Relaxed point defects in ZnI2 (P1)

Each is one defect in a periodic cell, named by the atoms that it adds and removes. Nearby atoms may have rearranged, and its site needn't be the most stable one. Unless it was free, the lattice is the bulk crystal's, which may come from another functional.

Te in place of one I atom (I31TeZn16, charge +1), loosely relaxed in r2SCAN+rVV10:
48
Lattice="-4.0297 6.6436 -8.1841 6.0768 -7.611 -8.1833 -8.7429 -7.6104 -8.1834" pbc="T T T"
Zn -5.555 -7.163 -22.817
I -5.335 -8.271 -20.497
I -3.864 -11.692 -18.466
I -5.234 -4.644 -18.475
Zn -7.733 -5.157 -17.964
I -1.742 -2.733 -17.487
I -9.002 -2.936 -17.36
I -3.919 -8.013 -16.441
Zn -0.426 -1.43 -15.692
Zn -6.322 -8.577 -15.571
Zn -7.692 -1.489 -15.645
I -0.289 -6.017 -15.381
I -7.602 -6.202 -15.342
Zn -4.14 0.46 -14.649
Zn -2.777 -6.657 -14.545
I -2.696 -11.494 -14.448
I -4.102 -4.429 -14.198
I 1.103 -9.74 -13.358
I -0.197 -2.523 -13.363
I -7.623 -2.51 -13.256
I -6.263 -9.642 -13.214
Zn -2.665 -2.868 -12.674
Zn -1.398 -10.142 -12.63
Zn -10.143 -2.934 -12.63
I -3.99 -0.654 -12.313
I -2.603 -7.837 -12.25
I -7.789 1.141 -11.407
I 1.04 -5.954 -11.329
I -0.345 1.055 -11.31
I -2.282 -3.983 -10.286
I -3.979 2.99 -10.301
I -5.904 -6.023 -10.208
Zn -6.532 2.662 -9.877
Zn 2.331 -4.507 -9.769
Zn -4.62 -3.79 -9.407
I 1.147 -2.208 -9.254
I -6.355 -1.984 -9.251
I -1.256 -7.609 -8.316
I -2.644 -0.369 -8.249
Te -5.117 -5.81 -7.537
Zn -5.059 -0.711 -7.327
I 2.439 -5.665 -7.219
Zn -1.408 0.963 -6.376
I -1.316 -3.883 -6.284
I -2.655 3.238 -6.209
Zn -0.04 -2.494 -4.464
I -1.29 -0.216 -4.079
I -0.026 -0.037 -0.103

Te in place of one I atom (I31TeZn16, atomic moments summing to 0.6 μB), relaxed in r2SCAN+rVV10:
48
Lattice="-4.0297 6.6436 -8.1841 6.0768 -7.611 -8.1833 -8.7429 -7.6104 -8.1834" pbc="T T T"
Zn -5.353 -7.105 -22.786
I -5.371 -8.312 -20.467
I -3.899 -11.722 -18.451
I -5.243 -4.586 -18.447
Zn -7.775 -4.962 -17.896
I -8.984 -2.705 -17.368
I -1.63 -2.711 -17.438
I -3.938 -8.036 -16.461
Zn -6.357 -8.546 -15.605
Zn -0.287 -1.411 -15.637
Zn -7.728 -1.293 -15.536
I -0.238 -6.115 -15.393
I -7.611 -6.164 -15.333
Zn -2.768 -6.667 -14.583
Zn -4.096 0.456 -14.609
I -2.689 -11.507 -14.392
I -4.015 -4.392 -14.359
I 1.105 -9.734 -13.346
I -6.26 -9.635 -13.255
I -7.615 -2.584 -13.257
I -0.204 -2.528 -13.305
Zn -1.404 -10.109 -12.624
Zn -10.127 -2.933 -12.608
Zn -2.693 -2.94 -12.633
I -2.609 -7.808 -12.273
I -3.968 -0.675 -12.287
I 1.035 -5.995 -11.288
I -7.762 1.146 -11.35
I -0.328 1.166 -11.234
I -6.243 -5.961 -10.994
I -2.482 -4.051 -10.277
I -3.938 3.015 -10.287
Zn -6.479 2.637 -9.803
Zn 2.311 -4.513 -9.748
Zn -4.968 -4.336 -9.547
I -6.343 -2.124 -9.286
I 1.084 -2.225 -9.247
I -8.665 -7.558 -8.261
I -1.238 -7.6 -8.252
I -2.612 -0.413 -8.261
Zn -5.046 -0.875 -7.431
I 2.474 -5.665 -7.187
Te -4.96 -5.646 -7.213
Zn -1.424 0.959 -6.391
I -1.291 -3.89 -6.25
I -2.65 3.24 -6.215
Zn -0.025 -2.474 -4.454
I -1.304 -0.212 -4.087
